Relaxed surfaces of Nb4AlC3 (P63/mmc)

Miller indices refer to the conventional cell with roughly a = 3.2 Å, c = 24.4 Å. A slab's termination, or an adsorbate's site, needn't be the most stable one. Unless it was free, the lattice is the bulk crystal's, which may come from another functional.

A (0001) slab (2 Al, 6 C and 8 Nb atoms), relaxed in RPBE with the first 8 atoms held:
16
Lattice="3.1609 0 0 -1.5804 2.7374 0 0 0 36.9328" pbc="T T F"
Al 1.58 0.912 6.145
Nb 0 0 8.423
C 0 1.825 9.605
Nb 1.58 0.912 10.904
C 0 0 12.248
Nb 0 1.825 13.593
C 1.58 0.912 14.893
Nb 0 0 16.076
Al 0 1.825 18.355
Nb 0 0 20.622
C 1.58 0.912 21.819
Nb 0 1.825 23.123
C 0 0 24.451
Nb 1.58 0.912 25.797
C 0 1.825 27.13
Nb 0 0 28.253

A (0001) slab with O added as an adsorbate (8 Al, 24 C, 32 Nb and 1 O atoms), relaxed in RPBE with the first 32 atoms held:
65
Lattice="6.3218 0 0 -3.1609 5.4748 0 0 0 36.9328" pbc="T T F"
Al 1.58 0.912 6.145
Al 4.741 0.912 6.145
Al 0 3.65 6.145
Al 3.161 3.65 6.145
Nb 0 0 8.423
Nb 3.161 0 8.423
Nb -1.58 2.737 8.423
Nb 1.58 2.737 8.423
C 0 1.825 9.605
C 3.161 1.825 9.605
C -1.58 4.562 9.605
C 1.58 4.562 9.605
Nb 1.58 0.912 10.904
Nb 4.741 0.912 10.904
Nb 0 3.65 10.904
Nb 3.161 3.65 10.904
C 0 0 12.248
C 3.161 0 12.248
C -1.58 2.737 12.248
C 1.58 2.737 12.248
Nb 0 1.825 13.593
Nb 3.161 1.825 13.593
Nb -1.58 4.562 13.593
Nb 1.58 4.562 13.593
C 1.58 0.912 14.893
C 4.741 0.912 14.893
C 0 3.65 14.893
C 3.161 3.65 14.893
Nb 0 0 16.076
Nb 3.161 0 16.076
Nb -1.58 2.737 16.076
Nb 1.58 2.737 16.076
Al 0.002 1.826 18.356
Al 3.159 1.826 18.356
Al -1.58 4.562 18.356
Al 1.58 4.561 18.356
Nb 0.001 0 20.631
Nb 3.16 0 20.631
Nb -1.58 2.738 20.631
Nb 1.58 2.737 20.628
C 1.58 0.91 21.823
C 4.741 0.912 21.819
C -0.002 3.651 21.823
C 3.163 3.651 21.823
Nb -0.002 1.824 23.119
Nb 3.163 1.824 23.119
Nb -1.58 4.562 23.132
Nb 1.58 4.565 23.119
C 3.166 0.003 24.464
C 6.317 0.003 24.464
C 1.58 2.737 24.45
C 4.741 2.732 24.464
Nb 1.58 0.941 25.804
Nb 4.741 0.912 25.819
Nb 0.025 3.636 25.804
Nb 3.136 3.636 25.804
C -1.58 4.562 26.991
C 0.002 1.826 27.166
C 3.159 1.826 27.166
C 1.58 4.56 27.166
Nb 1.58 2.737 28.257
Nb -1.58 2.808 28.292
Nb -3.1 5.44 28.292
Nb -0.061 5.44 28.292
O -1.58 4.562 29.512

A (0001) slab with O added as an adsorbate (8 Al, 24 C, 32 Nb and 1 O atoms), relaxed in RPBE with the first 32 atoms held:
65
Lattice="6.3218 0 0 -3.1609 5.4748 0 0 0 36.9328" pbc="T T F"
Nb 0 0 6.166
Nb 3.161 0 6.166
Nb -1.58 2.737 6.166
Nb 1.58 2.737 6.166
C 0 1.825 7.291
C 3.161 1.825 7.291
C -1.58 4.562 7.291
C 1.58 4.562 7.291
Nb 1.58 0.912 8.625
Nb 4.741 0.912 8.625
Nb 0 3.65 8.625
Nb 3.161 3.65 8.625
C 0 0 9.967
C 3.161 0 9.967
C -1.58 2.737 9.967
C 1.58 2.737 9.967
Nb 0 1.825 11.312
Nb 3.161 1.825 11.312
Nb -1.58 4.562 11.312
Nb 1.58 4.562 11.312
C 1.58 0.912 12.612
C 4.741 0.912 12.612
C 0 3.65 12.612
C 3.161 3.65 12.612
Nb 0 0 13.795
Nb 3.161 0 13.795
Nb -1.58 2.737 13.795
Nb 1.58 2.737 13.795
Al 0 1.825 16.076
Al 3.161 1.825 16.076
Al -1.58 4.562 16.076
Al 1.58 4.562 16.076
Nb 0 0 18.354
Nb 3.161 0 18.354
Nb -1.58 2.737 18.353
Nb 1.58 2.738 18.354
C 1.58 0.912 19.541
C 4.741 0.912 19.54
C 0.001 3.65 19.54
C 3.16 3.65 19.54
Nb 0 1.825 20.838
Nb 3.161 1.825 20.838
Nb -1.58 4.563 20.838
Nb 1.58 4.562 20.846
C 0.001 0.001 22.182
C 3.159 0.001 22.182
C -1.58 2.737 22.176
C 1.58 2.736 22.182
Nb 1.58 0.912 23.537
Nb 4.741 0.912 23.53
Nb 0 3.65 23.53
Nb 3.161 3.65 23.53
C 0.002 1.824 24.834
C 3.159 1.824 24.834
C -1.58 4.565 24.834
C 1.58 4.562 24.826
Nb -1.58 2.737 25.981
Nb 1.58 2.74 26.013
Nb 0.002 5.473 26.013
Nb 3.158 5.473 26.013
Al 1.58 0.912 28.223
Al 4.741 0.837 28.326
Al 0.065 3.687 28.326
Al 3.096 3.687 28.326
O -1.58 2.737 28.717

A (0001) slab with O added as an adsorbate (8 Al, 24 C, 32 Nb and 1 O atoms), relaxed in RPBE with the first 32 atoms held:
65
Lattice="6.3218 0 0 -3.1609 5.4748 0 0 0 36.9328" pbc="T T F"
Al 1.58 0.912 6.145
Al 4.741 0.912 6.145
Al 0 3.65 6.145
Al 3.161 3.65 6.145
Nb 0 0 8.423
Nb 3.161 0 8.423
Nb -1.58 2.737 8.423
Nb 1.58 2.737 8.423
C 0 1.825 9.605
C 3.161 1.825 9.605
C -1.58 4.562 9.605
C 1.58 4.562 9.605
Nb 1.58 0.912 10.904
Nb 4.741 0.912 10.904
Nb 0 3.65 10.904
Nb 3.161 3.65 10.904
C 0 0 12.248
C 3.161 0 12.248
C -1.58 2.737 12.248
C 1.58 2.737 12.248
Nb 0 1.825 13.593
Nb 3.161 1.825 13.593
Nb -1.58 4.562 13.593
Nb 1.58 4.562 13.593
C 1.58 0.912 14.893
C 4.741 0.912 14.893
C 0 3.65 14.893
C 3.161 3.65 14.893
Nb 0 0 16.076
Nb 3.161 0 16.076
Nb -1.58 2.737 16.076
Nb 1.58 2.737 16.076
Al 0 1.825 18.357
Al 3.161 1.827 18.357
Al -1.582 4.561 18.357
Al 1.582 4.561 18.357
Nb 0 0 20.627
Nb 3.161 0 20.621
Nb -1.581 2.738 20.627
Nb 1.581 2.738 20.627
C 1.58 0.913 21.821
C 4.741 0.913 21.821
C 0 3.65 21.821
C 3.161 3.65 21.821
Nb 0 1.825 23.12
Nb 3.161 1.82 23.124
Nb -1.576 4.565 23.124
Nb 1.576 4.565 23.124
C 3.161 0 24.443
C 1.582 2.738 24.457
C 4.74 2.738 24.457
C 3.161 5.473 24.457
Nb 1.562 0.923 25.813
Nb 4.76 0.923 25.813
Nb 0 3.628 25.813
Nb 3.161 3.65 25.793
C 0 1.825 27.099
C 3.161 1.825 27.116
C -1.58 4.562 27.116
C 1.58 4.562 27.116
Nb 3.161 0 28.215
Nb 1.622 2.762 28.296
Nb 4.699 2.762 28.296
Nb 3.161 5.426 28.296
O 3.161 3.65 29.468
